Relaxed crystal structures

Sc2In2N (R-3m), relaxed in r2SCAN+rVV10:
{"group": "R-3m", "cell": {"a": 3.278, "c": 30.26}, "sites": [["Sc", "6c", 0, 0, 0.2943], ["In", "6c", 0, 0, 0.4537], ["N", "3a", 0, 0, 0]]}

Sc2NiIn2Sn4 (Cmmm), relaxed in r2SCAN+rVV10:
{"group": "Cmmm", "cell": {"a": 4.226, "b": 21.878, "c": 4.257}, "sites": [["Sc", "4i", 0, 0.1833, 0], ["Ni", "2c", 0.5, 0, 0.5], ["In", "4j", 0, 0.0732, 0.5], ["Sn", "4i", 0, 0.4281, 0], ["Sn", "4j", 0, 0.2977, 0.5]]}

ScCuIn2 (I4/mmm), relaxed in r2SCAN+rVV10:
{"group": "I4/mmm", "cell": {"a": 4.425, "c": 15.625}, "sites": [["Sc", "4e", 0, 0, 0.1372], ["Cu", "4d", 0, 0.5, 0.25], ["In", "4c", 0, 0.5, 0], ["In", "4e", 0, 0, 0.3469]]}

ScCuIn2 (Cmcm), relaxed in r2SCAN+rVV10:
{"group": "Cmcm", "cell": {"a": 4.239, "b": 10.313, "c": 7.117}, "sites": [["Sc", "4c", 0, 0.073, 0.25], ["Cu", "4c", 0, 0.7911, 0.25], ["In", "8f", 0, 0.3641, 0.0457]]}

ScIn3 (Pm-3m), relaxed in r2SCAN+rVV10:
{"group": "Pm-3m", "cell": {"a": 4.466}, "sites": [["Sc", "1a", 0, 0, 0], ["In", "3c", 0, 0.5, 0.5]]}
